Relaxed surfaces of In13Ag3Cd2Ni6 (P3m1)

Miller indices refer to the conventional cell with roughly a = 4.5 Å, c = 27.1 Å. A slab's termination, or an adsorbate's site, needn't be the most stable one. Unless it was free, the lattice is the bulk crystal's, which may come from another functional.

A (0001) slab (3 Ag, 2 Cd, 13 In and 6 Ni atoms), relaxed in RPBE with the first 13 atoms held:
24
Lattice="4.5889 0 0 -2.2944 3.9741 0 0 0 40.4821" pbc="T T F"
In 0 2.649 5.954
Ag 2.294 1.325 6.972
Cd 0 0 8.216
Ni 0 2.649 8.825
In 2.294 1.325 9.925
In 0 2.649 11.457
Ni 2.294 1.325 12.614
In 0 0 13.378
Ni 0 2.649 14.104
In 2.294 1.325 15.247
In 0 2.649 16.925
Ni 2.294 1.325 17.874
In 0 0 18.687
In 2.294 1.325 20.547
Ni 0 0 21.415
In 0 2.649 22.273
In 0 0 24.117
Ni 0 2.649 24.991
In 2.294 1.325 25.781
In 0 2.649 27.67
Ag 2.294 1.325 28.873
Cd 0 0 30.014
Ag 0 2.649 31.096
In 2.294 1.325 32.37

A (0001) slab (3 Ag, 2 Cd, 13 In and 6 Ni atoms), relaxed in RPBE with the first 11 atoms held:
24
Lattice="4.5889 0 0 -2.2944 3.9741 0 0 0 40.4821" pbc="T T F"
In 2.294 1.325 5.646
Ag 0 2.649 6.921
Cd 0 0 7.999
Ag 2.294 1.325 9.129
In 0 2.649 10.364
In 2.294 1.325 12.197
Ni 0 2.649 13.003
In 0 0 13.877
In 0 2.649 15.712
Ni 0 0 16.579
In 2.294 1.325 17.42
In 0 0 19.282
Ni 2.294 1.325 20.116
In 0 2.649 21.044
In 2.294 1.325 22.743
Ni 0 2.649 23.863
In 0 0 24.594
Ni 2.294 1.325 25.39
In 0 2.649 26.497
In 2.294 1.325 28.136
Ni 0 2.649 29.152
Cd 0 0 29.811
Ag 2.294 1.325 31.069
In 0 2.649 32.061

A (0001) slab with C added as an adsorbate (9 Ag, 1 C, 6 Cd, 39 In and 18 Ni atoms), relaxed in RPBE with the first 33 atoms held:
73
Lattice="0 7.9482 0 -6.8833 3.9741 0 0 0 40.4821" pbc="T T F"
In -2.294 1.325 5.646
In -4.589 5.299 5.646
In 0 5.299 5.646
Ag -4.589 2.649 6.921
Ag 0 2.649 6.921
Ag -2.294 6.623 6.921
Cd 0 0 7.999
Cd -2.294 3.974 7.999
Cd -4.589 7.948 7.999
Ag -2.294 1.325 9.129
Ag -4.589 5.299 9.129
Ag 0 5.299 9.129
In -4.589 2.649 10.364
In 0 2.649 10.364
In -2.294 6.623 10.364
In -2.294 1.325 12.197
In -4.589 5.299 12.197
In 0 5.299 12.197
Ni -4.589 2.649 13.003
Ni 0 2.649 13.003
Ni -2.294 6.623 13.003
In 0 0 13.877
In -2.294 3.974 13.877
In -4.589 7.948 13.877
In -4.589 2.649 15.712
In 0 2.649 15.712
In -2.294 6.623 15.712
Ni 0 0 16.579
Ni -2.294 3.974 16.579
Ni -4.589 7.948 16.579
In -2.294 1.325 17.42
In -4.589 5.299 17.42
In 0 5.299 17.42
In -6.882 3.976 19.279
In -2.298 3.976 19.279
In -4.59 7.946 19.279
Ni -2.296 1.325 20.118
Ni -4.59 5.3 20.1
Ni -0.001 5.3 20.118
In -0.011 2.656 21.042
In -2.287 6.63 21.041
In -4.59 10.588 21.041
In -4.591 5.3 22.695
In -2.297 1.326 22.756
In -0.002 5.3 22.756
Ni -0.009 2.655 23.858
Ni -2.29 6.63 23.858
Ni -4.592 10.591 23.858
In -6.879 3.98 24.598
In -2.304 3.98 24.596
In -4.592 7.942 24.598
Ni -4.59 5.3 25.278
Ni -0.004 5.302 25.421
Ni -2.299 9.275 25.421
In -0.081 2.696 26.516
In -2.224 6.67 26.517
In -4.594 10.514 26.517
In -4.596 5.303 27.841
In -2.301 1.328 28.249
In -0.006 5.302 28.249
Ni -4.595 2.721 29.194
Ni -6.833 6.594 29.193
Ni -2.359 6.593 29.194
Cd -2.187 3.912 29.937
Cd -0.123 7.887 29.936
Cd -4.597 8.085 29.936
Ag -4.597 5.304 30.462
Ag -0.011 5.307 31.42
Ag -2.307 9.278 31.42
In -4.602 3.044 32.398
In -6.56 6.437 32.395
In -2.643 6.437 32.398
C -4.602 5.306 32.746

A (0001) slab with C added as an adsorbate (9 Ag, 1 C, 6 Cd, 39 In and 18 Ni atoms), relaxed in RPBE with the first 33 atoms held:
73
Lattice="0 7.9482 0 -6.8833 3.9741 0 0 0 40.4821" pbc="T T F"
In -2.294 1.325 5.646
In -4.589 5.299 5.646
In 0 5.299 5.646
Ag -4.589 2.649 6.921
Ag 0 2.649 6.921
Ag -2.294 6.623 6.921
Cd 0 0 7.999
Cd -2.294 3.974 7.999
Cd -4.589 7.948 7.999
Ag -2.294 1.325 9.129
Ag -4.589 5.299 9.129
Ag 0 5.299 9.129
In -4.589 2.649 10.364
In 0 2.649 10.364
In -2.294 6.623 10.364
In -2.294 1.325 12.197
In -4.589 5.299 12.197
In 0 5.299 12.197
Ni -4.589 2.649 13.003
Ni 0 2.649 13.003
Ni -2.294 6.623 13.003
In 0 0 13.877
In -2.294 3.974 13.877
In -4.589 7.948 13.877
In -4.589 2.649 15.712
In 0 2.649 15.712
In -2.294 6.623 15.712
Ni 0 0 16.579
Ni -2.294 3.974 16.579
Ni -4.589 7.948 16.579
In -2.294 1.325 17.42
In -4.589 5.299 17.42
In 0 5.299 17.42
In -2.302 3.972 19.276
In -4.594 7.942 19.276
In -0.008 7.944 19.281
Ni -4.6 5.292 20.109
Ni -0.006 5.293 20.114
Ni -2.302 9.27 20.114
In -0.012 2.653 21.043
In -2.311 6.614 21.043
In -4.591 10.586 21.043
In -4.624 5.279 22.726
In -0.016 5.314 22.744
In -2.289 9.252 22.744
Ni -2.306 6.617 23.849
Ni -0.02 2.644 23.851
Ni -4.604 10.583 23.851
In -2.317 3.967 24.561
In -4.606 7.932 24.561
In -0.019 7.937 24.654
Ni -4.601 5.292 25.359
Ni -0.022 5.281 25.395
Ni -2.321 9.263 25.395
In -0.039 2.698 26.491
In -2.376 6.576 26.498
In -4.566 10.539 26.491
In -4.713 5.227 28.085
In -0.05 5.425 28.138
In -2.21 9.166 28.138
Ni -0.058 2.652 29.123
Ni -4.616 10.546 29.123
Ni -2.325 6.606 29.215
Cd -2.348 3.931 29.613
Cd -4.653 7.924 29.613
Cd -6.873 3.98 29.979
Ag -4.263 5.487 31.003
Ag -0.088 4.939 31.066
Ag -2.65 9.376 31.066
In -0.208 2.376 32.226
C -5.849 4.571 32.2
In -1.917 6.841 32.186
In -4.93 10.554 32.226

A (0001) slab with C added as an adsorbate (9 Ag, 1 C, 6 Cd, 39 In and 18 Ni atoms), relaxed in RPBE with the first 39 atoms held:
73
Lattice="0 7.9482 0 -6.8833 3.9741 0 0 0 40.4821" pbc="T T F"
In -4.589 2.649 5.954
In 0 2.649 5.954
In -2.294 6.623 5.954
Ag -2.294 1.325 6.972
Ag -4.589 5.299 6.972
Ag 0 5.299 6.972
Cd 0 0 8.216
Cd -2.294 3.974 8.216
Cd -4.589 7.948 8.216
Ni -4.589 2.649 8.825
Ni 0 2.649 8.825
Ni -2.294 6.623 8.825
In -2.294 1.325 9.925
In -4.589 5.299 9.925
In 0 5.299 9.925
In -4.589 2.649 11.457
In 0 2.649 11.457
In -2.294 6.623 11.457
Ni -2.294 1.325 12.614
Ni -4.589 5.299 12.614
Ni 0 5.299 12.614
In 0 0 13.378
In -2.294 3.974 13.378
In -4.589 7.948 13.378
Ni -4.589 2.649 14.104
Ni 0 2.649 14.104
Ni -2.294 6.623 14.104
In -2.294 1.325 15.247
In -4.589 5.299 15.247
In 0 5.299 15.247
In -4.589 2.649 16.925
In 0 2.649 16.925
In -2.294 6.623 16.925
Ni -2.294 1.325 17.874
Ni -4.589 5.299 17.874
Ni 0 5.299 17.874
In 0 0 18.687
In -2.294 3.974 18.687
In -4.589 7.948 18.687
In -2.293 1.324 20.552
In -4.59 5.298 20.552
In 0 5.295 20.552
Ni -2.304 3.977 21.393
Ni 0 7.935 21.394
Ni -4.579 7.951 21.393
In 0 2.647 22.248
In -2.294 6.621 22.268
In -4.589 10.595 22.268
In -2.299 3.973 24.088
In -4.584 7.947 24.088
In 0 7.941 24.089
Ni 0 2.647 24.916
Ni -2.294 6.62 24.995
Ni -4.589 10.594 24.995
In -4.579 5.291 25.758
In 0 5.306 25.758
In -2.304 9.265 25.758
In 0 2.646 27.478
In -2.293 6.624 27.696
In -4.591 10.598 27.696
Ag -2.218 1.372 28.849
Ag 0 5.204 28.85
Ag -4.665 5.346 28.849
Cd -2.519 4.101 30.239
Cd 0 7.687 30.231
Cd -4.364 8.076 30.239
Ag 0 2.647 30.279
Ag -2.294 6.619 31.838
Ag -4.59 10.593 31.838
In -1.937 1.524 32.457
In 0 4.882 32.463
In -4.946 5.498 32.457
C 0 2.644 32.618

A (0001) slab (9 Ag, 6 Cd, 39 In and 18 Ni atoms), relaxed in RPBE with the first 39 atoms held:
72
Lattice="0 7.9482 0 -6.8833 3.9741 0 0 0 40.4821" pbc="T T F"
In -4.589 2.649 5.954
In 0 2.649 5.954
In -2.294 6.623 5.954
Ag -2.294 1.325 6.972
Ag -4.589 5.299 6.972
Ag 0 5.299 6.972
Cd 0 0 8.216
Cd -2.294 3.974 8.216
Cd -4.589 7.948 8.216
Ni -4.589 2.649 8.825
Ni 0 2.649 8.825
Ni -2.294 6.623 8.825
In -2.294 1.325 9.925
In -4.589 5.299 9.925
In 0 5.299 9.925
In -4.589 2.649 11.457
In 0 2.649 11.457
In -2.294 6.623 11.457
Ni -2.294 1.325 12.614
Ni -4.589 5.299 12.614
Ni 0 5.299 12.614
In 0 0 13.378
In -2.294 3.974 13.378
In -4.589 7.948 13.378
Ni -4.589 2.649 14.104
Ni 0 2.649 14.104
Ni -2.294 6.623 14.104
In -2.294 1.325 15.247
In -4.589 5.299 15.247
In 0 5.299 15.247
In -4.589 2.649 16.925
In 0 2.649 16.925
In -2.294 6.623 16.925
Ni -2.294 1.325 17.874
Ni -4.589 5.299 17.874
Ni 0 5.299 17.874
In 0 0 18.687
In -2.294 3.974 18.687
In -4.589 7.948 18.687
In -4.584 5.297 20.546
In 0 5.305 20.546
In -2.299 9.271 20.546
Ni -2.297 3.977 21.403
Ni 0 7.946 21.403
Ni -4.586 7.951 21.403
In 0 2.651 22.225
In -4.589 2.651 22.269
In -2.294 6.625 22.269
In 0 0.004 24.1
In -2.293 3.975 24.1
In -4.59 7.949 24.1
Ni 0 2.652 24.905
Ni -4.589 2.652 25.008
Ni -2.295 6.626 25.008
In -4.571 5.29 25.774
In 0 5.323 25.774
In -2.313 9.264 25.774
In 0 2.653 27.5
In -4.589 2.651 27.72
In -2.294 6.625 27.72
Ag -2.197 1.382 28.864
Ag 0 5.19 28.867
Ag -4.687 5.356 28.864
Cd -2.502 4.095 30.186
Cd 0 7.709 30.191
Cd -4.381 8.07 30.186
Ag 0 2.649 30.438
Ag -4.587 2.651 31.721
Ag -2.296 6.625 31.721
In -1.983 1.505 32.373
In 0 4.943 32.367
In -4.9 5.479 32.373

A (0001) slab with CH3 added as an adsorbate (9 Ag, 1 C, 6 Cd, 3 H, 39 In and 18 Ni atoms), relaxed in RPBE with the first 39 atoms held:
76
Lattice="0 7.9482 0 -6.8833 3.9741 0 0 0 40.4821" pbc="T T F"
In -4.589 2.649 5.954
In 0 2.649 5.954
In -2.294 6.623 5.954
Ag -2.294 1.325 6.972
Ag -4.589 5.299 6.972
Ag 0 5.299 6.972
Cd 0 0 8.216
Cd -2.294 3.974 8.216
Cd -4.589 7.948 8.216
Ni -4.589 2.649 8.825
Ni 0 2.649 8.825
Ni -2.294 6.623 8.825
In -2.294 1.325 9.925
In -4.589 5.299 9.925
In 0 5.299 9.925
In -4.589 2.649 11.457
In 0 2.649 11.457
In -2.294 6.623 11.457
Ni -2.294 1.325 12.614
Ni -4.589 5.299 12.614
Ni 0 5.299 12.614
In 0 0 13.378
In -2.294 3.974 13.378
In -4.589 7.948 13.378
Ni -4.589 2.649 14.104
Ni 0 2.649 14.104
Ni -2.294 6.623 14.104
In -2.294 1.325 15.247
In -4.589 5.299 15.247
In 0 5.299 15.247
In -4.589 2.649 16.925
In 0 2.649 16.925
In -2.294 6.623 16.925
Ni -2.294 1.325 17.874
Ni -4.589 5.299 17.874
Ni 0 5.299 17.874
In 0 0 18.687
In -2.294 3.974 18.687
In -4.589 7.948 18.687
In -2.287 1.329 20.548
In -4.591 5.303 20.552
In -6.881 9.269 20.552
Ni -6.878 3.98 21.401
Ni -2.287 3.976 21.401
Ni -4.59 7.948 21.402
In -4.584 2.648 22.241
In -2.293 6.629 22.241
In -0.001 2.649 22.289
In -6.875 3.975 24.103
In -2.29 3.981 24.103
In -4.593 7.946 24.106
Ni -4.583 2.647 24.93
Ni -2.294 6.631 24.931
Ni -6.882 6.625 25.037
In -2.281 1.333 25.778
In -4.591 5.304 25.801
In -6.881 9.269 25.801
In -2.298 6.639 27.555
In -4.579 10.587 27.554
In -6.874 6.629 27.731
Ag -4.426 5.201 28.89
Ag -0.003 5.49 28.891
Ag -2.393 9.217 28.905
Cd -4.97 7.728 30.206
Cd -1.827 3.765 30.385
Cd -6.83 4.484 30.385
Ag -4.565 2.676 30.529
Ag -2.26 6.631 30.53
In -2.582 9.107 32.069
In -4.214 5.145 32.343
In -6.828 9.675 32.343
Ag -6.73 6.712 32.365
C -2.777 9 34.285
H -3.704 8.462 34.518
H -2.818 2.069 34.69
H -1.914 8.461 34.695

A (0001) slab with CH3 added as an adsorbate (9 Ag, 1 C, 6 Cd, 3 H, 39 In and 18 Ni atoms), relaxed in RPBE with the first 33 atoms held:
76
Lattice="0 7.9482 0 -6.8833 3.9741 0 0 0 40.4821" pbc="T T F"
In -2.294 1.325 5.646
In -4.589 5.299 5.646
In 0 5.299 5.646
Ag -4.589 2.649 6.921
Ag 0 2.649 6.921
Ag -2.294 6.623 6.921
Cd 0 0 7.999
Cd -2.294 3.974 7.999
Cd -4.589 7.948 7.999
Ag -2.294 1.325 9.129
Ag -4.589 5.299 9.129
Ag 0 5.299 9.129
In -4.589 2.649 10.364
In 0 2.649 10.364
In -2.294 6.623 10.364
In -2.294 1.325 12.197
In -4.589 5.299 12.197
In 0 5.299 12.197
Ni -4.589 2.649 13.003
Ni 0 2.649 13.003
Ni -2.294 6.623 13.003
In 0 0 13.877
In -2.294 3.974 13.877
In -4.589 7.948 13.877
In -4.589 2.649 15.712
In 0 2.649 15.712
In -2.294 6.623 15.712
Ni 0 0 16.579
Ni -2.294 3.974 16.579
Ni -4.589 7.948 16.579
In -2.294 1.325 17.42
In -4.589 5.299 17.42
In 0 5.299 17.42
In -2.298 3.976 19.274
In -0.001 7.946 19.274
In -4.587 7.951 19.274
Ni -2.289 1.33 20.114
Ni -4.598 5.304 20.114
Ni -0.001 5.291 20.114
In -4.591 2.651 21.043
In -2.296 6.625 21.043
In -0.002 2.65 21.059
In -2.293 1.329 22.739
In -4.596 5.303 22.739
In -0.003 5.295 22.739
Ni -4.592 2.651 23.826
Ni -2.297 6.625 23.826
Ni -0.003 2.651 23.921
In -2.303 3.979 24.596
In -0.003 7.945 24.597
In -4.588 7.953 24.597
Ni -2.275 1.34 25.381
Ni -4.616 5.314 25.381
Ni -0.004 5.275 25.381
In -4.593 2.652 26.453
In -2.299 6.626 26.453
In -0.005 2.652 26.588
In -4.573 5.29 28.118
In -0.005 5.327 28.118
In -2.321 9.263 28.118
Ni -4.594 2.652 29.087
Ni -2.3 6.627 29.087
Ni -0.006 2.653 29.387
Cd -2.316 3.986 29.805
Cd -0.006 7.934 29.807
Cd -4.579 7.96 29.807
Ag -2.279 1.342 30.998
Ag -4.617 5.315 30.997
Ag -0.007 5.277 30.998
In -4.596 2.654 31.992
In -2.302 6.628 31.992
In -0.008 2.654 32.147
C -0.003 2.651 34.355
H -0.002 1.613 34.709
H -0.901 3.169 34.713
H -5.987 7.144 34.709

A (0001) slab (9 Ag, 6 Cd, 39 In and 18 Ni atoms), relaxed in RPBE with the first 39 atoms held:
72
Lattice="0 7.9482 0 -6.8833 3.9741 0 0 0 40.4821" pbc="T T F"
In -4.589 2.649 5.954
In 0 2.649 5.954
In -2.294 6.623 5.954
Ag -2.294 1.325 6.972
Ag -4.589 5.299 6.972
Ag 0 5.299 6.972
Cd 0 0 8.216
Cd -2.294 3.974 8.216
Cd -4.589 7.948 8.216
Ni -4.589 2.649 8.825
Ni 0 2.649 8.825
Ni -2.294 6.623 8.825
In -2.294 1.325 9.925
In -4.589 5.299 9.925
In 0 5.299 9.925
In -4.589 2.649 11.457
In 0 2.649 11.457
In -2.294 6.623 11.457
Ni -2.294 1.325 12.614
Ni -4.589 5.299 12.614
Ni 0 5.299 12.614
In 0 0 13.378
In -2.294 3.974 13.378
In -4.589 7.948 13.378
Ni -4.589 2.649 14.104
Ni 0 2.649 14.104
Ni -2.294 6.623 14.104
In -2.294 1.325 15.247
In -4.589 5.299 15.247
In 0 5.299 15.247
In -4.589 2.649 16.925
In 0 2.649 16.925
In -2.294 6.623 16.925
Ni -2.294 1.325 17.874
Ni -4.589 5.299 17.874
Ni 0 5.299 17.874
In 0 0 18.687
In -2.294 3.974 18.687
In -4.589 7.948 18.687
In -2.285 1.33 20.546
In -4.591 5.304 20.545
In -6.88 9.269 20.545
Ni -6.879 3.981 21.406
Ni -2.286 3.974 21.406
Ni -4.588 7.949 21.406
In -4.584 2.653 22.234
In -2.289 6.626 22.234
In -6.878 6.627 22.283
In -6.875 3.984 24.107
In -2.282 3.977 24.107
In -4.583 7.952 24.108
Ni -4.579 2.654 24.925
Ni -2.286 6.63 24.926
Ni -6.873 6.63 25.034
In -2.279 1.334 25.79
In -4.581 5.306 25.789
In -6.874 9.277 25.789
In -4.575 2.652 27.557
In -2.285 6.635 27.557
In -6.862 6.637 27.723
Ag -4.418 5.212 28.901
Ag -2.415 9.204 28.899
Ag -6.873 9.465 28.902
Cd -6.863 4.498 30.35
Cd -5.019 7.7 30.335
Cd -1.831 3.73 30.35
Ag -4.563 2.656 30.55
Ag -2.276 6.643 30.551
In -4.258 5.139 32.359
In -2.58 9.107 32.373
In -6.856 9.64 32.359
Ag -6.862 6.636 32.493

A (0001) slab (9 Ag, 6 Cd, 39 In and 18 Ni atoms), relaxed in RPBE with the first 33 atoms held:
72
Lattice="0 7.9482 0 -6.8833 3.9741 0 0 0 40.4821" pbc="T T F"
In -2.294 1.325 5.646
In -4.589 5.299 5.646
In 0 5.299 5.646
Ag -4.589 2.649 6.921
Ag 0 2.649 6.921
Ag -2.294 6.623 6.921
Cd 0 0 7.999
Cd -2.294 3.974 7.999
Cd -4.589 7.948 7.999
Ag -2.294 1.325 9.129
Ag -4.589 5.299 9.129
Ag 0 5.299 9.129
In -4.589 2.649 10.364
In 0 2.649 10.364
In -2.294 6.623 10.364
In -2.294 1.325 12.197
In -4.589 5.299 12.197
In 0 5.299 12.197
Ni -4.589 2.649 13.003
Ni 0 2.649 13.003
Ni -2.294 6.623 13.003
In 0 0 13.877
In -2.294 3.974 13.877
In -4.589 7.948 13.877
In -4.589 2.649 15.712
In 0 2.649 15.712
In -2.294 6.623 15.712
Ni 0 0 16.579
Ni -2.294 3.974 16.579
Ni -4.589 7.948 16.579
In -2.294 1.325 17.42
In -4.589 5.299 17.42
In 0 5.299 17.42
In -6.882 3.974 19.271
In -2.294 3.974 19.271
In -4.588 7.948 19.271
Ni -2.294 1.324 20.114
Ni -4.586 5.297 20.114
Ni -6.882 9.273 20.114
In -6.882 6.623 21.051
In -2.293 6.624 21.051
In -4.588 10.596 21.051
In -2.294 1.325 22.742
In -4.587 5.298 22.741
In 0 5.298 22.742
Ni -4.588 2.649 23.86
Ni -6.883 6.623 23.858
Ni -2.294 6.623 23.86
In -6.883 3.974 24.591
In -2.293 3.973 24.593
In -4.589 7.947 24.591
Ni -4.587 5.297 25.389
Ni -6.882 9.274 25.389
Ni -2.295 9.271 25.389
In -4.588 2.648 26.486
In -6.881 6.622 26.484
In -2.293 6.623 26.486
In -2.291 1.325 28.148
In -4.588 5.298 28.147
In -6.882 9.27 28.148
Ni -4.585 2.649 29.135
Ni -6.881 6.622 29.136
Ni -2.292 6.621 29.135
Cd -6.881 3.972 29.806
Cd -2.29 3.972 29.811
Cd -4.586 7.947 29.806
Ag -2.29 1.323 31.062
Ag -4.589 5.299 31.062
Ag -6.88 9.27 31.062
In -4.586 2.648 32.034
In -6.882 6.623 32.034
In -2.292 6.621 32.034
